Relaxed structures from a DFT study of these cases:
- pentakis(dimethylamido)tantalum adsorbed on a full inhibitor layer of (dimethylamino)trimethylsilane (bound by SiMe3(NMe2) → SiC5H14N* + ½ H2; 1.9 per nm²) on bare Ru(0001)
- the reaction Ta(NMe2)5 → C10H29N5Ta* + H* (by C-H scission; Ta(NMe2)5 = pentakis(dimethylamido)tantalum) at a full inhibitor layer of (dimethylamino)trimethylsilane (bound by SiMe3(NMe2) → SiC5H14N* + ½ H2; 1.9 per nm²) on bare Ru(0001)
- the reaction Ta(NMe2)5 → Ta(NMe2)4* + NMe2* (Ta(NMe2)5 = pentakis(dimethylamido)tantalum) at a full inhibitor layer of (dimethylamino)trimethylsilane (bound by SiMe3(NMe2) → SiC5H14N* + ½ H2; 1.9 per nm²) on bare Ru(0001)
- the reaction [C5H14NSi]* + Ta(NMe2)5 → NMe2* + [C5H14NSi]Ta(NMe2)4* (Ta(NMe2)5 = pentakis(dimethylamido)tantalum) at a full inhibitor layer of (dimethylamino)trimethylsilane (bound by SiMe3(NMe2) → SiC5H14N* + ½ H2; 1.9 per nm²) on bare Ru(0001)
- pentakis(dimethylamido)tantalum adsorbed on a full inhibitor layer of (dimethylamino)trimethylsilane (bound by SiMe3(NMe2) → SiC5H14N* + ½ H2; 1.9 per nm²), less one molecule per cell, on bare Ru(0001)
- the reaction Ta(NMe2)5 → Ta(NMe2)4* + NMe2* (Ta(NMe2)5 = pentakis(dimethylamido)tantalum) at a full inhibitor layer of (dimethylamino)trimethylsilane (bound by SiMe3(NMe2) → SiC5H14N* + ½ H2; 1.9 per nm²), less one molecule per cell, on bare Ru(0001)
- the reaction Ta(NMe2)5 → C10H29N5Ta* + H* (by C-H scission; Ta(NMe2)5 = pentakis(dimethylamido)tantalum) at a full inhibitor layer of (dimethylamino)trimethylsilane (bound by SiMe3(NMe2) → SiC5H14N* + ½ H2; 1.9 per nm²), less one molecule per cell, on bare Ru(0001)
- the reaction [C5H14NSi]* + Ta(NMe2)5 → NMe2* + [C5H14NSi]Ta(NMe2)4* (Ta(NMe2)5 = pentakis(dimethylamido)tantalum) at a full inhibitor layer of (dimethylamino)trimethylsilane (bound by SiMe3(NMe2) → SiC5H14N* + ½ H2; 1.9 per nm²), less one molecule per cell, on bare Ru(0001)

They can include metastable forms and reference structures, such as a clean host or a free molecule. Learned potentials proposed many of the starting structures, and made any amorphous part.

A slab (C15H42N3Ru100Si3), relaxed in r2SCAN+rVV10 with the first 50 atoms held:
163
Lattice="13.485 0 0 -6.7425 11.6784 0 0 0 25" pbc="T T F"
Ru 0 1.557 6
Ru 2.697 1.557 6
Ru 5.394 1.557 6
Ru 8.091 1.557 6
Ru 10.788 1.557 6
Ru -1.349 3.893 6
Ru 1.348 3.893 6
Ru 4.045 3.893 6
Ru 6.742 3.893 6
Ru 9.439 3.893 6
Ru -2.697 6.229 6
Ru 0 6.229 6
Ru 2.697 6.229 6
Ru 5.394 6.229 6
Ru 8.091 6.229 6
Ru -4.046 8.564 6
Ru -1.349 8.564 6
Ru 1.348 8.564 6
Ru 4.045 8.564 6
Ru 6.742 8.564 6
Ru -5.394 10.9 6
Ru -2.697 10.9 6
Ru 0 10.9 6
Ru 2.697 10.9 6
Ru 5.394 10.9 6
Ru 1.348 0.779 8.126
Ru 4.045 0.779 8.126
Ru 6.742 0.779 8.126
Ru 9.439 0.779 8.126
Ru 12.136 0.779 8.126
Ru 0 3.114 8.126
Ru 2.697 3.114 8.126
Ru 5.394 3.114 8.126
Ru 8.091 3.114 8.126
Ru 10.788 3.114 8.126
Ru -1.349 5.45 8.126
Ru 1.348 5.45 8.126
Ru 4.045 5.45 8.126
Ru 6.742 5.45 8.126
Ru 9.439 5.45 8.126
Ru -2.697 7.786 8.126
Ru 0 7.786 8.126
Ru 2.697 7.786 8.126
Ru 5.394 7.786 8.126
Ru 8.091 7.786 8.126
Ru -4.046 10.121 8.126
Ru -1.349 10.121 8.126
Ru 1.348 10.121 8.126
Ru 4.045 10.121 8.126
Ru 6.742 10.121 8.126
Ru -0.003 1.559 10.241
Ru 2.682 1.559 10.242
Ru 5.406 1.57 10.25
Ru 1.337 3.901 10.245
Ru 6.75 3.896 10.233
Ru -2.692 6.221 10.241
Ru 2.697 6.225 10.248
Ru -1.339 8.56 10.235
Ru 4.041 8.565 10.238
Ru 6.737 8.569 10.229
Ru 5.393 10.904 10.248
Ru 8.079 1.562 10.273
Ru 10.788 1.561 10.26
Ru -1.355 3.894 10.257
Ru 4.057 3.898 10.252
Ru 9.437 3.886 10.26
Ru 0.001 6.228 10.262
Ru 5.4 6.224 10.256
Ru 8.08 6.237 10.258
Ru -4.059 8.568 10.252
Ru 1.346 8.566 10.265
Ru -5.395 10.899 10.262
Ru -2.693 10.883 10.265
Ru 0.002 10.884 10.269
Ru 2.697 10.897 10.251
Ru 6.744 0.744 12.329
Ru 1.313 0.762 12.292
Ru 4.004 0.791 12.278
Ru 9.461 0.806 12.295
Ru 12.147 0.791 12.299
Ru -0.023 3.117 12.303
Ru 2.693 3.123 12.304
Ru 8.086 3.121 12.309
Ru 10.788 3.104 12.309
Ru -1.313 5.421 12.298
Ru 6.707 5.407 12.301
Ru 1.334 5.457 12.301
Ru 4.052 5.479 12.298
Ru 9.427 5.456 12.326
Ru 2.714 7.745 12.284
Ru -2.709 7.78 12.299
Ru 0.008 7.763 12.308
Ru 5.393 7.769 12.3
Ru 4.078 10.129 12.267
Ru 6.758 10.134 12.311
Ru -4.069 10.151 12.304
Ru -1.333 10.152 12.348
Ru 5.337 3.126 12.379
Ru 8.135 7.771 12.365
Ru 1.431 10.114 12.391
C 4.087 2.511 14.041
C 9.351 7.107 14.011
H 3.945 1.403 14.233
H 3.013 2.897 14.204
H -3.059 7.495 14.186
H 6.345 0.352 14.312
H 9.435 5.992 14.258
C -0.961 11.043 14.257
H 5.477 7.571 14.395
H 6.204 9.9 14.394
H 0.122 7.499 14.544
N 1.745 10.148 14.686
H -1.918 11.275 14.735
H 3.306 11.577 14.676
H 2.35 8.108 14.756
H 3.668 9.294 14.765
H 8.429 0.59 14.876
H 2.423 4.687 15.018
C 2.659 9.086 15.139
C 2.325 11.428 15.15
H -3.718 9.995 15.238
H 7.045 3.933 15.253
Si 0.069 9.93 15.317
H 7.074 2.188 15.363
C -0.257 8.093 15.396
C 6.588 9.758 15.444
C 5.868 7.498 15.454
H -1.323 7.877 15.467
H 6.137 6.451 15.594
Si 8.604 7.834 15.615
H 7.413 10.45 15.589
Si 4.786 3.029 15.725
N 6.958 8.393 15.677
C 6.65 3.084 15.82
C 2.777 4.941 16.02
H 2.649 6.025 16.134
H 5.008 7.738 16.09
C -3.838 9.311 16.086
H 5.747 10.056 16.086
N 4.18 4.598 16.191
H 2.703 9.04 16.239
H 2.467 11.425 16.238
H 0.23 7.675 16.285
H -2.843 8.995 16.402
H 8.188 5.56 16.537
H 4.532 0.731 16.688
H 2.119 4.452 16.758
H 3.068 1.685 16.922
C 4.161 1.729 16.934
H 7.01 3.137 16.852
C 8.733 6.448 16.866
H -4.288 9.866 16.912
H 9.777 6.148 16.993
C 0.03 10.521 17.103
H 0.164 11.601 17.191
C 4.653 5.062 17.489
H -0.943 10.279 17.54
H 5.723 4.885 17.603
H 4.485 6.14 17.587
H 0.789 10.03 17.719
H 8.336 6.751 17.837
H 4.476 1.952 17.958
H 4.132 4.575 18.329

A slab (C15H42N3Ru100Si3), relaxed in r2SCAN+rVV10 with the first 50 atoms held:
163
Lattice="13.485 0 0 -6.7425 11.6784 0 0 0 25" pbc="T T F"
Ru 0 1.557 6
Ru 2.697 1.557 6
Ru 5.394 1.557 6
Ru 8.091 1.557 6
Ru 10.788 1.557 6
Ru -1.349 3.893 6
Ru 1.348 3.893 6
Ru 4.045 3.893 6
Ru 6.742 3.893 6
Ru 9.439 3.893 6
Ru -2.697 6.229 6
Ru 0 6.229 6
Ru 2.697 6.229 6
Ru 5.394 6.229 6
Ru 8.091 6.229 6
Ru -4.046 8.564 6
Ru -1.349 8.564 6
Ru 1.348 8.564 6
Ru 4.045 8.564 6
Ru 6.742 8.564 6
Ru -5.394 10.9 6
Ru -2.697 10.9 6
Ru 0 10.9 6
Ru 2.697 10.9 6
Ru 5.394 10.9 6
Ru 1.348 0.779 8.126
Ru 4.045 0.779 8.126
Ru 6.742 0.779 8.126
Ru 9.439 0.779 8.126
Ru 12.136 0.779 8.126
Ru 0 3.114 8.126
Ru 2.697 3.114 8.126
Ru 5.394 3.114 8.126
Ru 8.091 3.114 8.126
Ru 10.788 3.114 8.126
Ru -1.349 5.45 8.126
Ru 1.348 5.45 8.126
Ru 4.045 5.45 8.126
Ru 6.742 5.45 8.126
Ru 9.439 5.45 8.126
Ru -2.697 7.786 8.126
Ru 0 7.786 8.126
Ru 2.697 7.786 8.126
Ru 5.394 7.786 8.126
Ru 8.091 7.786 8.126
Ru -4.046 10.121 8.126
Ru -1.349 10.121 8.126
Ru 1.348 10.121 8.126
Ru 4.045 10.121 8.126
Ru 6.742 10.121 8.126
Ru 0 1.547 10.237
Ru 10.784 1.562 10.24
Ru -1.352 3.891 10.249
Ru 4.052 3.887 10.242
Ru -2.687 6.224 10.227
Ru -0.019 6.226 10.201
Ru 4.043 8.566 10.246
Ru 6.741 8.56 10.236
Ru -5.382 10.897 10.242
Ru 2.711 1.555 10.252
Ru 5.399 1.556 10.262
Ru 8.091 1.563 10.251
Ru 1.367 3.886 10.252
Ru 6.752 3.904 10.272
Ru 9.452 3.881 10.263
Ru 2.698 6.23 10.252
Ru 5.402 6.225 10.259
Ru 8.076 6.225 10.257
Ru -4.062 8.572 10.253
Ru -1.327 8.559 10.274
Ru 1.337 8.557 10.263
Ru -2.696 10.9 10.258
Ru -0.002 10.887 10.252
Ru 2.684 10.902 10.263
Ru 5.384 10.907 10.256
Ru 1.347 0.776 12.319
Ru 4.059 0.776 12.306
Ru 6.738 0.796 12.294
Ru 9.445 0.793 12.278
Ru 12.191 0.754 12.312
Ru 0.036 3.115 12.271
Ru 2.737 3.108 12.298
Ru 5.398 3.09 12.299
Ru 8.087 3.097 12.292
Ru -1.358 5.425 12.328
Ru 1.373 5.435 12.316
Ru 4.034 5.436 12.289
Ru 9.467 5.453 12.297
Ru -2.728 7.822 12.298
Ru 2.763 7.78 12.29
Ru 5.372 7.808 12.278
Ru 8.144 7.753 12.329
Ru -4.013 10.137 12.298
Ru -1.378 10.134 12.306
Ru 4.058 10.099 12.284
Ru 6.737 10.096 12.283
Ru 10.846 3.089 12.403
Ru 6.695 5.466 12.409
Ru 1.37 10.136 12.411
Ru 0.017 7.799 12.496
C -0.1 6.151 13.74
H 0.974 5.673 14.046
C -0.182 0.456 14.12
C 9.169 6.978 14.06
H 9.49 5.879 14.176
H 0.93 0.703 14.252
H -3.456 7.542 14.486
H 9.919 0.95 14.556
H 0.761 3.588 14.634
H 6.448 11.14 14.577
Si 0.464 8.56 14.69
N 1.386 10.155 14.654
H 8.982 2.425 14.802
N 11.071 2.689 14.761
N 6.598 5.66 14.76
H -0.515 6.122 14.754
H 4.889 6.923 14.84
H 3.388 10.856 14.797
H 7.828 0.562 14.909
H 6.269 3.584 14.94
H 4.541 5.187 14.87
H 6.163 8.85 14.85
H -0.382 11.28 14.916
H 7.96 4.075 15.017
H 3.206 9.124 14.954
C 9.886 1.897 15.108
Si -0.891 1.783 15.24
H -1.741 4.645 15.192
C 5.23 5.964 15.231
C 2.744 10.077 15.213
C 0.659 11.292 15.24
C 6.953 4.345 15.329
Si 7.761 6.962 15.29
H -1.805 9.54 15.284
H 10.01 4.39 15.368
H 2.412 7.072 15.42
C 0.441 3.053 15.538
C 10.989 3.943 15.534
C 6.88 8.572 15.627
C -1.083 8.861 15.744
H 7.64 9.361 15.664
H 1.327 2.524 15.899
C 1.519 7.505 15.879
H -1.585 7.895 15.867
H 9.826 1.67 16.182
H 0.158 3.799 16.283
H 5.184 5.978 16.331
H 0.92 6.677 16.263
H 2.722 10.18 16.307
H 0.693 11.248 16.338
H 6.897 4.353 16.425
H 11.104 3.763 16.614
H 6.373 8.54 16.596
H 1.828 8.101 16.742
H -0.83 9.23 16.743
H 11.557 0.079 16.757
C 12.211 0.945 16.878
H 9.043 5.565 16.976
C 8.445 6.477 16.976
H -0.328 0.58 17.288
H 9.089 7.293 17.319
H 11.763 1.609 17.621
H 7.65 6.361 17.719

A slab (C25H72N8Ru100Si3Ta), relaxed in r2SCAN+rVV10 with the first 50 atoms held:
209
Lattice="13.485 0 0 -6.7425 11.6784 0 0 0 30" pbc="T T F"
Ru 0 1.557 6
Ru 2.697 1.557 6
Ru 5.394 1.557 6
Ru 8.091 1.557 6
Ru 10.788 1.557 6
Ru -1.349 3.893 6
Ru 1.348 3.893 6
Ru 4.045 3.893 6
Ru 6.742 3.893 6
Ru 9.439 3.893 6
Ru -2.697 6.229 6
Ru 0 6.229 6
Ru 2.697 6.229 6
Ru 5.394 6.229 6
Ru 8.091 6.229 6
Ru -4.046 8.564 6
Ru -1.349 8.564 6
Ru 1.348 8.564 6
Ru 4.045 8.564 6
Ru 6.742 8.564 6
Ru -5.394 10.9 6
Ru -2.697 10.9 6
Ru 0 10.9 6
Ru 2.697 10.9 6
Ru 5.394 10.9 6
Ru 1.348 0.779 8.126
Ru 4.045 0.779 8.126
Ru 6.742 0.779 8.126
Ru 9.439 0.779 8.126
Ru 12.136 0.779 8.126
Ru 0 3.114 8.126
Ru 2.697 3.114 8.126
Ru 5.394 3.114 8.126
Ru 8.091 3.114 8.126
Ru 10.788 3.114 8.126
Ru -1.349 5.45 8.126
Ru 1.348 5.45 8.126
Ru 4.045 5.45 8.126
Ru 6.742 5.45 8.126
Ru 9.439 5.45 8.126
Ru -2.697 7.786 8.126
Ru 0 7.786 8.126
Ru 2.697 7.786 8.126
Ru 5.394 7.786 8.126
Ru 8.091 7.786 8.126
Ru -4.046 10.121 8.126
Ru -1.349 10.121 8.126
Ru 1.348 10.121 8.126
Ru 4.045 10.121 8.126
Ru 6.742 10.121 8.126
Ru -0.006 1.563 10.236
Ru 2.707 1.564 10.238
Ru 5.39 1.556 10.245
Ru 1.345 3.895 10.243
Ru 4.046 3.88 10.238
Ru -2.691 6.222 10.24
Ru 2.697 6.224 10.239
Ru 5.406 6.231 10.24
Ru 1.353 8.565 10.24
Ru 4.039 8.563 10.249
Ru 6.741 8.561 10.233
Ru -5.392 10.896 10.234
Ru 5.39 10.912 10.249
Ru 8.089 1.555 10.253
Ru 10.791 1.563 10.255
Ru -1.361 3.888 10.28
Ru 6.753 3.904 10.258
Ru 9.455 3.883 10.27
Ru 0.002 6.232 10.257
Ru 8.081 6.228 10.259
Ru -4.058 8.569 10.27
Ru -1.331 8.57 10.272
Ru -2.7 10.918 10.257
Ru 0.007 10.886 10.264
Ru 2.679 10.896 10.27
Ru 12.174 0.732 12.314
Ru 1.369 0.782 12.265
Ru 6.776 0.79 12.282
Ru 9.399 0.764 12.286
Ru 0.023 3.121 12.295
Ru 2.678 3.14 12.303
Ru 5.427 3.105 12.294
Ru 8.078 3.094 12.281
Ru -1.314 5.423 12.299
Ru 1.364 5.407 12.281
Ru 4.043 5.437 12.273
Ru 9.44 5.459 12.306
Ru -0.028 7.749 12.338
Ru -2.686 7.812 12.279
Ru 2.723 7.753 12.272
Ru 5.381 7.803 12.265
Ru -4.079 10.124 12.292
Ru -1.374 10.143 12.308
Ru 4.066 10.091 12.278
Ru 6.723 10.092 12.283
Ru 10.811 3.047 12.428
Ru 6.694 5.461 12.389
Ru 8.135 7.753 12.351
Ru 1.365 10.056 12.437
Ru 4.068 0.752 12.452
H 4.043 2.359 13.309
C 9.045 6.946 14.134
H 9.39 5.852 14.195
C 12.359 0.087 14.333
C -0.76 7.538 14.346
H -2.014 10.709 14.308
C 4.438 0.127 14.499
H 1.724 0.544 14.461
H 2.724 6.751 14.478
H 9.615 0.901 14.636
H 4.426 5.243 14.578
H -3.591 7.498 14.567
H -1.61 8.183 14.612
H -4.604 10.492 14.587
H 4.839 11.06 14.643
H 6.564 11.273 14.588
H 8.701 2.403 14.68
H 0.558 3.217 14.689
N 6.508 5.606 14.709
H -1.017 6.508 14.657
H 5.347 0.63 14.841
N 10.809 2.632 14.79
H 6.266 3.503 14.764
H 4.879 6.949 14.757
H 6.118 8.799 14.837
H 3.473 9.048 14.817
N 1.423 9.604 14.865
C 9.575 1.899 15.1
H 2.997 2.418 15.136
H 7.886 4.08 15.129
C 5.124 5.937 15.073
H 0.871 11.639 15.059
H -1.849 4.525 15.213
H 1.536 5.71 15.222
C -4.581 11.457 15.153
C 6.83 4.288 15.281
H 9.879 4.443 15.295
C 2.03 6.684 15.324
Si 7.64 6.875 15.344
H 3.144 10.723 15.281
Si 12.195 1.607 15.371
H 4.371 3.453 15.438
Si 0.719 8 15.351
C 2.799 9.696 15.382
H -0.416 10.488 15.41
C 10.795 3.906 15.527
C 0.649 10.672 15.521
N 3.469 0.146 15.554
C 0.182 2.719 15.593
C 6.709 8.455 15.691
C 3.426 3.103 15.859
H 2.766 3.977 15.946
H 7.428 9.244 15.919
H 1.01 2.134 15.999
H -5.259 11.356 16.012
H 9.429 1.77 16.183
H 4.958 5.839 16.157
H -0.05 3.497 16.328
H 2.613 6.678 16.251
H -3.786 8.843 16.304
H 6.604 4.254 16.355
H 2.849 9.434 16.452
H -2.2 9.59 16.471
H 10.836 3.75 16.616
H 6.055 8.339 16.561
H 0.882 10.719 16.592
H 8.746 5.33 17.024
C 8.199 6.273 17.043
C -3.049 9.202 17.036
C 11.783 1.04 17.128
H 6.245 2.075 17.058
N 3.636 2.464 17.138
H 10.956 0.327 17.167
C 0.316 8.116 17.19
H 12.669 0.516 17.505
H 8.85 7.019 17.501
H -0.047 7.132 17.505
H -0.445 8.845 17.452
Ta 3.72 0.479 17.573
H 7.558 1.014 17.6
H -2.701 8.327 17.606
H 7.34 6.147 17.711
H 11.571 1.852 17.829
H 1.211 8.33 17.783
C 6.582 1.437 17.872
H 4.77 4.069 17.902
N -3.607 10.219 17.907
N 5.622 0.368 18.117
C 3.874 3.479 18.148
H 8.066 9.146 18.076
H 3.037 4.19 18.212
H 1.243 2.237 18.318
C -4.673 9.653 18.703
H 6.732 2.057 18.767
H 0.378 10.714 18.769
H 4.027 3.031 19.13
C -0.595 11.104 19.093
N 2.633 0.945 19.205
H -1.276 10.265 19.222
C 1.457 1.78 19.284
H -5.185 10.43 19.265
H -4.295 8.898 19.411
H 0.572 1.204 19.595
H 1.59 2.584 20.023
H -0.443 11.588 20.069
H -2.922 11.406 20.449
C 2.996 0.439 20.514
H -4.586 11.606 21.008
H 3.305 1.262 21.177

A slab (C25H72N8Ru100Si3Ta), relaxed in r2SCAN+rVV10 with the first 50 atoms held:
209
Lattice="13.485 0 0 -6.7425 11.6784 0 0 0 30" pbc="T T F"
Ru 0 1.557 6
Ru 2.697 1.557 6
Ru 5.394 1.557 6
Ru 8.091 1.557 6
Ru 10.788 1.557 6
Ru -1.349 3.893 6
Ru 1.348 3.893 6
Ru 4.045 3.893 6
Ru 6.742 3.893 6
Ru 9.439 3.893 6
Ru -2.697 6.229 6
Ru 0 6.229 6
Ru 2.697 6.229 6
Ru 5.394 6.229 6
Ru 8.091 6.229 6
Ru -4.046 8.564 6
Ru -1.349 8.564 6
Ru 1.348 8.564 6
Ru 4.045 8.564 6
Ru 6.742 8.564 6
Ru -5.394 10.9 6
Ru -2.697 10.9 6
Ru 0 10.9 6
Ru 2.697 10.9 6
Ru 5.394 10.9 6
Ru 1.348 0.779 8.126
Ru 4.045 0.779 8.126
Ru 6.742 0.779 8.126
Ru 9.439 0.779 8.126
Ru 12.136 0.779 8.126
Ru 0 3.114 8.126
Ru 2.697 3.114 8.126
Ru 5.394 3.114 8.126
Ru 8.091 3.114 8.126
Ru 10.788 3.114 8.126
Ru -1.349 5.45 8.126
Ru 1.348 5.45 8.126
Ru 4.045 5.45 8.126
Ru 6.742 5.45 8.126
Ru 9.439 5.45 8.126
Ru -2.697 7.786 8.126
Ru 0 7.786 8.126
Ru 2.697 7.786 8.126
Ru 5.394 7.786 8.126
Ru 8.091 7.786 8.126
Ru -4.046 10.121 8.126
Ru -1.349 10.121 8.126
Ru 1.348 10.121 8.126
Ru 4.045 10.121 8.126
Ru 6.742 10.121 8.126
Ru 2.708 1.549 10.215
Ru 0.002 1.569 10.228
Ru 5.377 1.555 10.239
Ru 8.089 1.563 10.25
Ru 10.787 1.562 10.246
Ru 4.047 3.887 10.234
Ru -2.693 6.221 10.25
Ru 5.404 6.235 10.246
Ru 1.352 8.565 10.22
Ru 6.735 8.561 10.233
Ru -5.399 10.897 10.248
Ru 0.005 10.89 10.244
Ru 5.395 10.906 10.222
Ru -1.362 3.886 10.274
Ru 1.344 3.89 10.254
Ru 6.743 3.902 10.267
Ru 9.457 3.886 10.276
Ru -0.001 6.237 10.258
Ru 2.696 6.236 10.254
Ru 8.078 6.226 10.264
Ru -4.055 8.56 10.269
Ru -1.324 8.562 10.284
Ru 4.04 8.563 10.255
Ru -2.7 10.916 10.262
Ru 2.69 10.893 10.268
Ru 12.161 0.75 12.295
Ru 1.372 0.805 12.262
Ru 6.775 0.803 12.267
Ru 9.385 0.764 12.278
Ru 0.014 3.094 12.288
Ru 2.69 3.077 12.297
Ru 5.392 3.091 12.282
Ru 8.08 3.098 12.28
Ru -1.309 5.448 12.326
Ru 1.377 5.421 12.304
Ru 4.047 5.453 12.292
Ru 9.43 5.459 12.315
Ru 8.124 7.739 12.342
Ru -2.695 7.799 12.275
Ru 2.701 7.793 12.295
Ru 5.368 7.785 12.282
Ru -4.086 10.123 12.302
Ru 1.349 10.097 12.31
Ru 4.063 10.119 12.332
Ru 6.718 10.124 12.302
Ru -1.356 10.156 12.322
Ru 4.087 0.736 12.403
Ru 10.814 3.018 12.416
Ru 6.69 5.45 12.398
Ru 0.016 7.717 12.385
H 2.715 4.617 13.337
C 9.036 6.96 14.142
H -1.448 10.6 14.131
C 5.373 11.221 14.055
H 9.443 5.885 14.224
C -0.773 6.93 14.215
H -1.191 5.861 14.268
H 4.5 10.565 14.347
C -1.99 11.632 14.348
H -3.814 9.79 14.358
H 6.29 10.654 14.362
H -1.637 7.549 14.524
H -4.733 11.338 14.467
H -3.631 7.558 14.574
H 0.986 9.891 14.621
H 5.594 0.558 14.721
H 9.427 0.694 14.721
H 8.734 2.308 14.746
N 6.584 5.499 14.714
N 10.856 2.269 14.83
H 0.654 2.388 14.803
H 4.498 2.88 14.823
H 6.533 3.381 14.762
H 8.139 4.109 14.844
H 4.782 6.604 14.85
H 4.586 4.853 14.856
H 5.824 8.5 14.869
H 3.078 1.886 14.996
C -4.057 10.666 15.031
C 9.537 1.701 15.158
C 7.109 4.209 15.189
H 2.46 5.728 15.195
C 5.207 5.67 15.218
Si 12.083 0.993 15.253
Si 7.626 6.835 15.342
H 3.079 8.671 15.301
H -1.454 3.928 15.372
H 10.297 4.227 15.37
H 1.151 4.579 15.441
C 3.686 2.62 15.522
H -0.499 9.547 15.529
N -2.861 11.328 15.451
C 0.231 1.805 15.627
C 11.064 3.492 15.62
C 0.586 9.601 15.628
H 3.087 3.522 15.675
C 6.544 8.318 15.672
C 1.585 5.513 15.805
Si 0.307 6.861 15.765
H 7.153 9.218 15.758
H 0.965 1.036 15.89
H -4.607 10.249 15.875
N 1.131 8.358 16.086
H 9.399 1.612 16.244
H 7.093 4.132 16.283
H 5.179 5.667 16.318
C 2.569 8.441 16.254
H 0.827 10.425 16.31
H 0.119 2.452 16.502
H 2.979 7.509 16.644
H 6 8.187 16.613
H -3.283 8.475 16.643
H 11.019 3.295 16.703
N 4.186 2.098 16.768
H 1.9 5.352 16.843
H 3.907 11.336 16.843
C 11.554 0.264 16.913
H 6.807 1.538 16.921
H -1.92 6.568 16.946
H 8.982 5.485 16.991
C 8.229 6.275 17.041
H 2.819 9.24 16.966
C -0.87 6.37 17.165
H -1.754 9.124 17.247
H 5.501 3.655 17.32
H -0.775 5.292 17.333
H 5.617 11.282 17.252
Ta 4.117 0.208 17.456
H 7.977 0.36 17.54
C -2.79 8.919 17.523
H 8.673 7.114 17.577
H 11.403 1.019 17.691
C 4.594 3.157 17.677
H 7.4 5.91 17.658
C 7.062 0.917 17.78
H 3.817 3.928 17.771
H 8.095 9.274 17.794
H 1.976 2.457 17.922
N -3.459 10.114 17.987
H -0.613 6.868 18.103
N -0.763 11.674 18.095
H -2.777 8.154 18.31
C -4.762 9.799 18.527
H 7.295 1.572 18.632
H 4.8 2.755 18.67
H 0.487 10.076 18.673
H -5.282 10.709 18.821
C 1.992 1.994 18.908
N 3.002 0.962 18.973
H 0.986 1.588 19.104
C -0.328 10.693 19.078
H -4.682 9.137 19.403
H -1.147 10.033 19.36
H 2.17 2.776 19.661
H 0.044 11.188 19.986
C 3.1 0.44 20.322
H -2.919 11.305 20.379
H 2.137 0.058 20.693
H 3.418 1.231 21.018
